Relaxed structures from a DFT study of a C vacancy near the interface of SiO2 on the polar faces of 4H-SiC

They can include metastable forms and reference structures, such as a clean host or a free molecule. Learned potentials proposed many of the starting structures, and made any amorphous part.

A periodic cell (C90H8O63Si120, charge -3, net moment 1 μB), relaxed in r2SCAN:
281
Lattice="11.0972 0 0 -0.4268 11.089 0 -0.8096 0.6209 25.9901" pbc="T T T"
C 4.072 4.622 0.497
C 4.944 1.624 0.633
C 3.181 7.608 0.612
C 7.972 1.028 0.732
C 0.984 5.287 0.727
C 6.179 6.842 0.666
C 8.288 9.014 0.692
C 10.862 0.098 0.762
C 1.897 2.366 0.761
C 10.027 3.04 0.78
C 7.046 3.877 0.764
C 9.193 6.053 0.809
C 0.193 8.274 0.786
C 5.317 9.804 0.759
C 2.33 10.544 0.753
Si 3.638 2.881 1.248
Si 2.764 5.843 1.182
Si 5.753 5.12 1.296
Si 4.894 8.071 1.324
Si 7.038 10.308 1.28
Si 1.477 0.643 1.395
Si 6.607 2.164 1.352
Si 0.62 3.565 1.395
Si 8.745 4.307 1.397
Si -0.215 6.575 1.438
Si 7.862 7.307 1.353
Si 1.911 8.8 1.361
Si 9.998 9.482 1.388
Si 4.049 11.02 1.378
Si 9.641 1.351 1.503
C 2.755 5.831 3.113
C 6.605 2.145 3.227
C 3.631 2.883 3.162
C 5.737 5.099 3.181
C 7.884 7.308 3.222
C 4.909 8.037 3.155
C 1.916 8.781 3.216
C 7.042 10.304 3.179
C 4.055 11.024 3.224
C 1.485 0.647 3.261
C 9.613 1.376 3.33
C 0.627 3.595 3.264
C 8.742 4.345 3.26
C -0.22 6.558 3.281
C 10.013 9.508 3.258
Si 5.319 3.38 3.847
Si 2.355 4.117 3.829
Si 4.457 6.346 3.831
Si 6.58 8.558 3.845
Si 6.171 0.419 3.873
Si 3.214 1.143 3.876
Si 0.228 1.874 3.929
Si 8.303 2.622 3.896
Si 10.451 4.835 3.898
Si 7.438 5.591 3.854
Si 1.502 7.068 3.865
Si 9.584 7.792 3.894
Si 0.653 9.993 3.9
Si 8.731 10.733 3.906
Si 3.654 9.261 3.967
C 6.195 0.445 5.748
C 5.318 3.39 5.744
C 2.347 4.108 5.738
C 7.433 5.601 5.742
C 4.432 6.365 5.7
C 1.462 7.042 5.743
C 6.559 8.582 5.711
C 3.216 1.136 5.764
C 0.216 1.878 5.801
C 8.305 2.635 5.774
C 10.436 4.838 5.774
C 9.57 7.798 5.773
C 0.658 9.993 5.781
C 8.736 10.747 5.784
Si 5.694 5.16 6.339
Si 7.809 7.357 6.343
Si 4.533 8.403 6.282
Si 1.521 0.627 6.39
Si 9.585 1.385 6.379
Si 6.579 2.134 6.369
Si 3.625 2.858 6.374
Si 0.646 3.618 6.373
Si 8.719 4.366 6.365
Si 2.77 5.86 6.355
Si -0.217 6.581 6.364
Si 2.111 8.765 6.407
Si 10.042 9.517 6.389
Si 6.993 10.265 6.369
Si 4.073 10.82 6.405
C 5.714 5.128 8.241
C 7.843 7.343 8.236
C 1.481 0.667 8.298
C 9.573 1.395 8.263
C 6.576 2.14 8.266
C 3.61 2.894 8.29
C 0.639 3.63 8.263
C 8.721 4.366 8.254
C 2.751 5.854 8.279
C -0.227 6.585 8.255
C 4.859 8.089 8.299
C 1.877 8.796 8.347
C 10.002 9.537 8.289
C 7 10.286 8.286
C 4.034 11.05 8.354
Si 10.031 3.113 8.842
Si 6.976 3.874 8.826
Si 9.145 6.129 8.816
Si 7.861 0.919 8.901
Si 4.874 1.655 8.937
Si 1.91 2.398 8.912
Si 4.022 4.624 8.9
Si 1.049 5.358 8.896
Si 6.123 6.869 8.857
Si 3.184 7.588 8.913
Si 0.193 8.308 8.904
Si 8.279 9.056 8.888
Si 5.285 9.786 8.917
Si 2.337 10.516 8.917
Si -0.663 11.265 8.898
C 10.041 3.104 10.717
C 6.975 3.86 10.694
C 9.149 6.127 10.681
C 7.868 0.931 10.834
C 1.9 2.414 10.84
C 4.027 4.62 10.832
C 1.041 5.351 10.829
C 6.158 6.836 10.793
C 0.171 8.298 10.818
C 8.283 9.054 10.806
C 2.316 10.532 10.831
C -0.675 11.279 10.809
C 4.874 1.671 10.893
C 3.178 7.571 10.851
C 5.304 9.796 10.854
Si 8.72 4.365 11.101
Si 1.466 0.679 11.414
Si 9.578 1.431 11.442
Si 6.595 2.176 11.448
Si 0.597 3.629 11.448
Si 5.761 5.106 11.384
Si -0.272 6.569 11.397
Si 7.866 7.307 11.383
Si 1.883 8.804 11.421
Si 9.999 9.547 11.4
Si 7.007 10.286 11.441
Si 3.595 2.913 11.496
Si 2.754 5.854 11.455
Si 4.891 8.068 11.455
Si 4.014 11.01 11.477
C 8.729 4.347 12.833
C 1.465 0.686 13.288
C 5.803 5.087 13.286
C -0.296 6.538 13.317
C 7.891 7.281 13.3
C 1.865 8.803 13.316
C 10.003 9.569 13.286
C 7.014 10.288 13.348
C 9.575 1.462 13.445
C 6.613 2.184 13.401
C 0.555 3.633 13.425
C 2.771 5.863 13.38
C 4.909 8.061 13.429
C 4.01 10.991 13.422
C 3.571 2.929 13.482
Si 7.625 5.448 13.803
Si 8.346 2.887 13.887
Si 10.185 4.801 13.859
Si 4.541 6.306 13.929
Si 1.409 7.078 13.907
Si 9.586 7.822 13.856
Si 0.607 10.051 13.897
Si 8.719 10.789 13.94
Si 6.16 0.435 13.966
Si 3.154 1.156 13.971
Si 0.213 1.883 13.999
Si 5.337 3.418 13.966
Si 2.239 4.2 14.048
Si 6.65 8.535 13.972
Si 3.547 9.225 14.035
C 8.71 4.414 15.16
H 1.25 7.146 15.357
O 9.531 7.956 15.498
O 6.054 0.436 15.596
O 2.949 1.04 15.615
O 5.497 3.623 15.614
O 4.77 6.168 15.575
O 6.977 8.575 15.62
O 0.66 10.218 15.556
O 8.725 10.536 15.586
O 0.413 1.668 15.677
O 1.991 4.478 15.683
O 3.32 8.958 15.671
Si 8.478 9.02 16.134
Si 1.521 0.554 16.227
H 8.69 4.456 16.246
Si 5.175 4.916 16.525
Si 6.209 0.757 17.146
H 10.382 1.738 17.067
Si 2.396 5.136 17.105
O 2.437 6.753 17.127
Si 3.073 8.251 17.114
O 7.431 1.798 17.333
O 3.878 4.577 17.439
O 6.268 5.282 17.663
O 8.745 8.97 17.71
O 4.872 1.467 17.751
O 4.535 8.182 17.798
O 1.218 11.509 17.837
O 10.008 1.545 17.942
O 6.066 10.423 17.889
O 2.09 9.106 18.086
O 1.495 4.589 18.339
Si 8.6 2.158 18.386
O 8.715 3.78 18.533
Si 5.566 9.075 18.643
O 8.939 6.49 18.71
Si 8.381 8 18.941
Si 1.474 10.332 18.945
Si 4.545 2.22 19.15
O 6.769 8.076 19.056
O 2.982 2.603 19.289
Si 5.872 5.043 19.253
O 5.477 3.489 19.429
Si 8.692 5.084 19.494
Si 1.875 3.711 19.661
H 4.826 5.941 19.732
O 0.059 10.016 19.653
O 8.165 1.451 19.776
O 4.835 9.554 19.988
O 7.215 5.237 20.141
O 0.516 3.007 20.196
O 2.496 10.679 20.178
O 4.962 1.165 20.291
O 9.037 8.597 20.277
O 9.793 4.878 20.652
Si 4.051 10.77 20.686
Si 10.09 9.692 20.826
O 2.434 4.653 20.883
Si 8.665 1.168 21.285
Si -0.521 3.612 21.304
O 9.257 10.993 21.307
O 9.516 2.482 21.721
O 1.043 6.694 21.742
O -0.234 9.014 22.071
O 7.34 0.935 22.195
Si 1.657 5.254 22.188
O 4.521 10.675 22.227
O 0.415 4.218 22.495
Si 0.196 7.628 22.769
Si 5.624 11.529 23.084
O 9.967 6.782 23.198
O 2.538 5.521 23.506
O 5.225 1.586 23.82
O 1.158 7.908 24.031
O 8.86 4.438 24.08
O 4.078 3.691 24.19
O 3.945 8.167 24.247
O 6.679 8.251 24.245
O 9.779 2.018 24.309
O 5.082 5.978 24.275
O 2.385 10.099 24.316
O 8.714 10.375 24.317
O 6.177 10.65 24.293
O 0.01 11.228 24.325
O 2.635 1.557 24.351
Si 9.593 5.862 24.48
Si 3.686 5.169 24.62
Si 4.073 2.204 24.762
Si 5.334 7.497 24.811
Si 2.456 8.549 24.776
Si 7.327 9.662 24.843
Si 1.509 11.301 24.917
Si 9.647 11.614 24.901
Si 8.816 3.108 25.055
O 7.461 2.132 25.313
O -0.086 5.668 25.276
O 8.53 6.733 25.338
H 1.005 2.998 25.656
H 6.276 4.487 25.661
H -0.649 8.849 25.681
H 4.473 10.449 25.659

A periodic cell (C90H8O63Si120, charge -3, net moment 1 μB), relaxed in r2SCAN:
281
Lattice="11.0972 0 0 -0.4268 11.089 0 -0.8096 0.6209 25.9901" pbc="T T T"
C 4.056 4.632 0.496
C 4.925 1.631 0.628
C 3.159 7.62 0.611
C 7.95 1.034 0.739
C 1.879 2.38 0.75
C 0.965 5.298 0.727
C 6.151 6.857 0.686
C 8.262 9.024 0.697
C 2.304 10.557 0.736
C 10.841 0.107 0.755
C 10.007 3.048 0.78
C 7.026 3.882 0.773
C 9.17 6.059 0.814
C 0.159 8.28 0.761
C 5.291 9.81 0.774
Si 3.62 2.893 1.241
Si 2.748 5.853 1.181
Si 5.735 5.127 1.302
Si 1.873 8.812 1.331
Si 7.013 10.312 1.289
Si 1.456 0.657 1.383
Si 6.584 2.167 1.357
Si 0.602 3.575 1.392
Si 8.727 4.312 1.402
Si -0.236 6.585 1.434
Si 7.84 7.316 1.362
Si 4.86 8.084 1.351
Si 9.974 9.491 1.381
Si 4.018 11.031 1.374
Si 9.622 1.357 1.502
C 2.745 5.843 3.112
C 1.462 0.666 3.245
C 6.583 2.139 3.235
C 3.614 2.901 3.154
C 5.725 5.103 3.188
C 7.862 7.316 3.234
C 4.864 8.057 3.198
C 1.865 8.795 3.17
C 9.985 9.518 3.248
C 7.014 10.303 3.192
C 4.015 11.039 3.219
C 9.593 1.38 3.329
C 0.613 3.605 3.26
C 8.729 4.346 3.265
C -0.234 6.568 3.277
Si 5.304 3.38 3.847
Si 2.339 4.132 3.826
Si 4.446 6.344 3.835
Si 6.132 0.409 3.879
Si 3.184 1.171 3.868
Si 0.208 1.885 3.925
Si 8.285 2.621 3.898
Si 10.442 4.846 3.897
Si 7.43 5.591 3.859
Si 1.493 7.088 3.859
Si 9.574 7.803 3.891
Si 6.551 8.559 3.856
Si 0.624 10.012 3.89
Si 8.709 10.737 3.906
Si 3.556 9.293 3.967
C 5.317 3.37 5.745
C 2.341 4.133 5.736
C 7.445 5.591 5.747
C 4.469 6.303 5.72
C 1.519 7.097 5.723
C 6.544 8.551 5.74
C 6.125 0.388 5.758
C 3.174 1.207 5.751
C 0.192 1.898 5.797
C 8.284 2.623 5.776
C 10.445 4.859 5.772
C 9.582 7.808 5.769
C 0.65 10.03 5.753
C 8.711 10.742 5.784
Si 2.356 8.927 6.315
Si 1.497 0.646 6.377
Si 9.573 1.383 6.378
Si 6.556 2.099 6.37
Si 3.611 2.887 6.374
Si 0.643 3.631 6.37
Si 8.731 4.359 6.366
Si 5.727 5.111 6.352
Si 2.764 5.875 6.354
Si -0.169 6.615 6.35
Si 7.839 7.339 6.353
Si 4.68 8.132 6.381
Si 10.06 9.53 6.377
Si 6.972 10.258 6.381
Si 3.904 10.86 6.399
C -0.195 6.591 8.243
C 7.874 7.332 8.241
C 1.492 0.67 8.292
C 9.583 1.391 8.262
C 6.588 2.129 8.266
C 3.622 2.894 8.291
C 0.652 3.632 8.261
C 8.741 4.361 8.255
C 5.739 5.112 8.251
C 2.771 5.853 8.279
C 4.912 8.052 8.328
C 1.938 8.808 8.314
C 10.027 9.537 8.28
C 7.016 10.277 8.291
C 4.049 11.045 8.352
Si 10.048 3.108 8.84
Si 6.999 3.859 8.83
Si 9.181 6.125 8.812
Si 7.875 0.912 8.903
Si 4.889 1.65 8.937
Si 1.921 2.398 8.91
Si 4.039 4.619 8.904
Si 1.07 5.359 8.893
Si 6.172 6.839 8.889
Si 3.201 7.587 8.912
Si 0.245 8.317 8.87
Si 8.308 9.05 8.886
Si 5.303 9.783 8.919
Si 2.352 10.515 8.912
Si -0.646 11.264 8.893
C 10.06 3.098 10.716
C 6.996 3.851 10.697
C 9.175 6.122 10.678
C 7.885 0.924 10.834
C 1.917 2.413 10.838
C 4.048 4.617 10.835
C 1.062 5.348 10.825
C 6.186 6.823 10.809
C 3.202 7.567 10.85
C 0.199 8.299 10.798
C 8.304 9.048 10.803
C 2.333 10.534 10.831
C -0.658 11.277 10.806
C 4.891 1.667 10.893
C 5.319 9.787 10.851
Si 8.742 4.36 11.1
Si 1.483 0.678 11.412
Si 9.596 1.426 11.441
Si 0.615 3.627 11.446
Si 5.782 5.094 11.393
Si -0.246 6.571 11.389
Si 7.895 7.301 11.387
Si 1.905 8.804 11.414
Si 10.024 9.542 11.391
Si 7.026 10.279 11.439
Si 6.613 2.169 11.45
Si 3.612 2.909 11.497
Si 2.775 5.851 11.454
Si 4.912 8.059 11.46
Si 4.029 11.006 11.476
C 8.748 4.344 12.833
C 1.482 0.683 13.286
C 5.823 5.08 13.292
C -0.275 6.537 13.31
C 7.913 7.276 13.302
C 1.885 8.799 13.311
C 10.024 9.564 13.279
C 7.032 10.282 13.345
C 9.592 1.457 13.443
C 6.631 2.179 13.403
C 0.573 3.63 13.423
C 2.79 5.859 13.379
C 4.928 8.056 13.43
C 4.028 10.986 13.421
C 3.589 2.925 13.482
Si 7.646 5.443 13.806
Si 8.366 2.882 13.887
Si 10.206 4.799 13.856
Si 4.559 6.301 13.931
Si 1.429 7.076 13.903
Si 9.608 7.819 13.854
Si 0.626 10.047 13.893
Si 8.739 10.783 13.935
Si 6.178 0.429 13.966
Si 3.171 1.151 13.971
Si 0.231 1.879 13.998
Si 5.355 3.412 13.97
Si 2.256 4.196 14.047
Si 6.67 8.529 13.971
Si 3.564 9.221 14.034
C 8.731 4.411 15.159
H 1.268 7.144 15.353
O 9.553 7.954 15.497
O 6.066 0.429 15.595
O 2.963 1.035 15.614
O 5.511 3.616 15.618
O 4.784 6.162 15.576
O 6.997 8.569 15.619
O 0.676 10.213 15.553
O 8.744 10.53 15.581
O 0.427 1.665 15.677
O 2.005 4.474 15.681
O 3.333 8.953 15.671
Si 8.498 9.015 16.132
Si 1.535 0.55 16.224
H 8.712 4.453 16.246
Si 5.187 4.911 16.527
Si 6.215 0.754 17.146
H 10.389 1.729 17.073
Si 2.407 5.132 17.105
O 2.447 6.749 17.126
Si 3.081 8.247 17.113
O 7.436 1.795 17.331
O 3.888 4.573 17.44
O 4.877 1.463 17.75
O 6.277 5.279 17.666
O 8.758 8.965 17.709
O 4.541 8.178 17.8
O 1.227 11.506 17.834
O 10.011 1.536 17.946
O 6.072 10.42 17.89
O 2.095 9.101 18.084
O 1.503 4.585 18.338
Si 8.604 2.153 18.387
O 8.721 3.774 18.535
Si 5.573 9.072 18.644
O 8.944 6.484 18.707
Si 8.39 7.995 18.938
Si 1.478 10.328 18.943
Si 4.552 2.216 19.149
O 6.778 8.074 19.055
O 2.99 2.604 19.293
Si 5.879 5.038 19.256
O 5.488 3.482 19.427
Si 8.698 5.08 19.494
Si 1.88 3.711 19.662
H 4.831 5.934 19.735
O 0.063 10.019 19.654
O 8.162 1.445 19.775
O 4.842 9.549 19.99
O 7.222 5.234 20.143
O 0.521 3.004 20.195
O 2.502 10.674 20.175
O 4.968 1.159 20.288
O 9.046 8.59 20.275
O 9.798 4.874 20.652
Si 4.054 10.765 20.684
Si 10.092 9.691 20.825
O 2.431 4.657 20.884
Si 8.661 1.164 21.284
Si -0.518 3.606 21.303
O 9.25 10.986 21.305
O 9.517 2.477 21.715
O 1.028 6.69 21.744
O -0.234 9.017 22.072
O 7.337 0.934 22.197
Si 1.65 5.255 22.189
O 4.518 10.673 22.227
O 0.414 4.211 22.497
Si 0.184 7.627 22.771
Si 5.615 11.535 23.083
O 9.949 6.79 23.2
O 2.53 5.527 23.506
O 5.21 1.597 23.807
O 1.147 7.906 24.033
O 8.838 4.445 24.081
O 4.074 3.703 24.191
O 2.623 1.569 24.336
O 9.75 2.026 24.304
O 5.07 5.992 24.288
O 3.93 8.182 24.251
O 6.659 8.26 24.258
O 2.36 10.107 24.306
O 8.692 10.381 24.318
O 6.157 10.663 24.303
O -0.012 11.247 24.31
Si 9.572 5.87 24.482
Si 3.675 5.178 24.622
Si 4.061 2.213 24.754
Si 5.313 7.513 24.826
Si 2.44 8.559 24.776
Si 7.305 9.672 24.85
Si 1.488 11.316 24.902
Si 9.625 11.623 24.895
Si 8.792 3.116 25.055
O 7.437 2.138 25.318
O -0.106 5.679 25.276
O 8.504 6.735 25.342
H 0.989 3.018 25.645
H 6.256 4.489 25.67
H -0.707 8.849 25.658
H 4.447 10.441 25.673

A periodic cell (C90H8O63Si120, charge -2), relaxed in r2SCAN:
281
Lattice="11.0972 0 0 -0.4268 11.089 0 -0.8096 0.6209 25.9901" pbc="T T T"
C 4.085 4.61 0.493
C 4.957 1.612 0.642
C 6.202 6.826 0.643
C 3.198 7.595 0.599
C 7.988 1.021 0.725
C 0.996 5.277 0.719
C 8.306 9.006 0.685
C 5.336 9.796 0.746
C 10.879 0.09 0.762
C 1.911 2.355 0.763
C 10.04 3.033 0.777
C 7.06 3.867 0.758
C 9.209 6.045 0.803
C 0.214 8.265 0.794
C 2.348 10.531 0.759
Si 3.651 2.871 1.244
Si 2.775 5.83 1.168
Si 6.622 2.156 1.346
Si 5.767 5.109 1.282
Si 7.878 7.299 1.34
Si 4.922 8.052 1.279
Si 7.059 10.303 1.264
Si 1.492 0.632 1.393
Si 0.631 3.557 1.388
Si 8.758 4.3 1.388
Si -0.201 6.564 1.433
Si 1.933 8.786 1.354
Si 10.015 9.474 1.382
Si 4.069 11.008 1.372
Si 9.657 1.345 1.496
C 2.761 5.817 3.104
C 4.947 8.008 3.105
C 6.618 2.141 3.225
C 3.643 2.866 3.166
C 5.746 5.091 3.171
C 7.898 7.305 3.213
C 1.948 8.765 3.229
C 7.063 10.304 3.169
C 4.078 10.998 3.237
C 1.503 0.636 3.267
C 9.627 1.373 3.327
C 0.637 3.586 3.261
C 8.75 4.343 3.255
C -0.21 6.551 3.28
C 10.036 9.501 3.259
Si 5.33 3.378 3.841
Si 2.364 4.103 3.823
Si 7.444 5.59 3.845
Si 4.462 6.332 3.811
Si 6.6 8.559 3.825
Si 6.199 0.419 3.868
Si 3.231 1.124 3.872
Si 0.241 1.868 3.925
Si 8.317 2.622 3.891
Si 10.457 4.827 3.893
Si 1.509 7.046 3.86
Si 9.592 7.787 3.888
Si 3.719 9.203 3.878
Si 0.677 9.982 3.896
Si 8.752 10.73 3.898
C 5.319 3.408 5.74
C 2.351 4.088 5.734
C 7.424 5.615 5.734
C 4.399 6.401 5.678
C 1.434 7.005 5.746
C 6.527 8.62 5.69
C 6.237 0.479 5.75
C 3.243 1.097 5.774
C 0.232 1.869 5.799
C 8.319 2.645 5.77
C 10.432 4.829 5.77
C 9.558 7.802 5.768
C 0.704 9.975 5.789
C 8.763 10.75 5.779
Si 4.411 8.528 6.183
Si 5.679 5.192 6.331
Si 7.782 7.377 6.335
Si 1.529 0.625 6.404
Si 9.596 1.392 6.381
Si 6.6 2.171 6.373
Si 3.636 2.857 6.381
Si 0.646 3.613 6.376
Si 8.713 4.377 6.364
Si 2.767 5.841 6.354
Si -0.247 6.565 6.369
Si 10.049 9.512 6.395
Si 7.019 10.276 6.368
Si 2.005 8.674 6.462
Si 4.164 10.937 6.463
C 8.712 4.38 8.249
C 5.699 5.152 8.231
C 7.825 7.363 8.226
C 1.478 0.675 8.302
C 9.572 1.406 8.261
C 6.574 2.161 8.267
C 3.606 2.905 8.29
C 0.633 3.638 8.261
C 2.74 5.863 8.276
C -0.242 6.593 8.256
C 4.818 8.136 8.258
C 9.997 9.546 8.288
C 6.997 10.303 8.283
C 1.856 8.799 8.36
C 4.036 11.077 8.367
Si 10.024 3.126 8.844
Si 6.967 3.899 8.826
Si 9.126 6.143 8.817
Si 6.095 6.902 8.833
Si 7.859 0.937 8.905
Si 1.904 2.411 8.919
Si 4.013 4.639 8.902
Si 1.038 5.366 8.901
Si 3.176 7.596 8.924
Si 0.169 8.313 8.924
Si 8.271 9.071 8.889
Si 5.283 9.801 8.929
Si 2.329 10.53 8.931
Si -0.67 11.276 8.904
Si 4.875 1.686 8.958
C 10.032 3.118 10.716
C 6.964 3.88 10.69
C 9.135 6.143 10.678
C 7.861 0.948 10.832
C 1.893 2.428 10.839
C 4.016 4.634 10.828
C 1.03 5.363 10.827
C 6.138 6.861 10.774
C 0.16 8.31 10.823
C 8.275 9.07 10.802
C 2.311 10.543 10.831
C -0.682 11.292 10.809
C 4.868 1.688 10.897
C 3.168 7.584 10.851
C 5.297 9.812 10.854
Si 8.71 4.38 11.102
Si 1.458 0.693 11.418
Si 9.57 1.446 11.448
Si 5.749 5.127 11.38
Si -0.285 6.579 11.403
Si 7.851 7.324 11.378
Si 1.873 8.815 11.429
Si 9.989 9.562 11.406
Si 7.002 10.303 11.445
Si 6.591 2.194 11.453
Si 3.586 2.929 11.504
Si 0.587 3.642 11.453
Si 2.743 5.866 11.46
Si 4.88 8.085 11.461
Si 4.009 11.025 11.486
C 8.72 4.361 12.832
C 1.458 0.699 13.286
C 5.795 5.105 13.277
C -0.307 6.551 13.315
C 7.878 7.295 13.292
C 1.857 8.816 13.316
C 9.995 9.583 13.286
C 7.006 10.303 13.345
C 9.567 1.475 13.445
C 6.606 2.2 13.398
C 0.547 3.647 13.424
C 2.762 5.877 13.379
C 4.899 8.077 13.424
C 4.002 11.005 13.421
C 3.563 2.944 13.48
Si 7.616 5.462 13.801
Si 8.338 2.902 13.89
Si 10.175 4.814 13.861
Si 4.534 6.321 13.93
Si 1.399 7.091 13.909
Si 9.574 7.835 13.855
Si 0.598 10.065 13.9
Si 8.711 10.802 13.944
Si 6.154 0.45 13.969
Si 3.147 1.17 13.974
Si 0.207 1.896 14.002
Si 5.331 3.436 13.966
Si 6.641 8.549 13.972
Si 3.539 9.239 14.039
Si 2.229 4.214 14.052
C 8.699 4.43 15.159
H 1.238 7.16 15.359
O 9.518 7.966 15.494
O 6.05 0.45 15.594
O 2.942 1.053 15.614
O 5.494 3.642 15.608
O 4.768 6.183 15.57
O 6.968 8.587 15.615
O 0.652 10.232 15.556
O 8.716 10.546 15.586
O 0.41 1.682 15.675
O 1.98 4.491 15.681
O 3.313 8.968 15.669
Si 8.468 9.031 16.138
Si 1.516 0.567 16.232
H 8.679 4.472 16.245
Si 5.171 4.932 16.526
Si 6.209 0.762 17.148
H 10.383 1.759 17.072
Si 2.389 5.148 17.107
O 2.429 6.765 17.12
Si 3.07 8.26 17.116
O 7.43 1.804 17.331
O 3.871 4.589 17.431
O 6.264 5.296 17.662
O 8.739 8.976 17.71
O 1.641 0.432 17.838
O 4.871 1.467 17.752
O 4.534 8.187 17.792
O 10.006 1.55 17.941
O 6.069 10.424 17.88
O 2.091 9.119 18.085
O 1.49 4.597 18.339
Si 8.599 2.165 18.386
O 8.713 3.787 18.53
Si 5.565 9.08 18.639
O 8.938 6.496 18.709
Si 8.378 8.005 18.942
Si 1.472 10.342 18.947
Si 4.544 2.226 19.149
O 6.766 8.081 19.057
O 2.98 2.606 19.279
Si 5.87 5.052 19.254
O 5.475 3.496 19.421
Si 8.691 5.09 19.493
O 0.057 10.023 19.65
Si 1.874 3.712 19.656
H 4.823 5.948 19.733
O 8.166 1.454 19.775
O 4.83 9.564 19.98
O 7.214 5.243 20.141
O 0.514 3.01 20.193
O 2.493 10.689 20.181
O 4.96 1.175 20.296
O 9.034 8.604 20.278
O 9.791 4.882 20.651
Si 4.049 10.778 20.682
Si 10.09 9.697 20.823
O 2.439 4.648 20.88
Si 8.67 1.173 21.282
Si -0.522 3.616 21.3
O 9.262 10.998 21.313
O 9.516 2.488 21.724
O 1.056 6.694 21.738
O -0.229 9.016 22.066
O 7.347 0.936 22.197
Si 1.662 5.25 22.181
O 4.524 10.675 22.224
O 0.415 4.222 22.493
Si 0.203 7.629 22.756
Si 5.634 11.52 23.078
O 9.978 6.781 23.193
O 2.544 5.509 23.504
O 5.239 1.567 23.838
O 1.165 7.908 24.024
O 8.868 4.434 24.08
O 4.093 3.677 24.198
O 3.961 8.155 24.238
O 6.701 8.237 24.232
O 9.8 2.012 24.311
O 5.095 5.961 24.262
O 2.409 10.092 24.319
O 8.732 10.367 24.317
O 6.191 10.635 24.285
O 0.027 11.212 24.332
O 2.644 1.552 24.362
Si 9.607 5.858 24.47
Si 3.696 5.158 24.607
Si 4.086 2.191 24.764
Si 5.355 7.482 24.787
Si 2.47 8.537 24.758
Si 7.344 9.65 24.829
Si 1.526 11.289 24.916
Si 9.662 11.606 24.896
Si 8.832 3.103 25.047
O 7.478 2.125 25.31
O -0.075 5.657 25.272
O 8.549 6.732 25.336
H 4.492 10.46 25.647
H 1.018 2.984 25.658
H 6.288 4.475 25.654
H -0.619 8.842 25.689
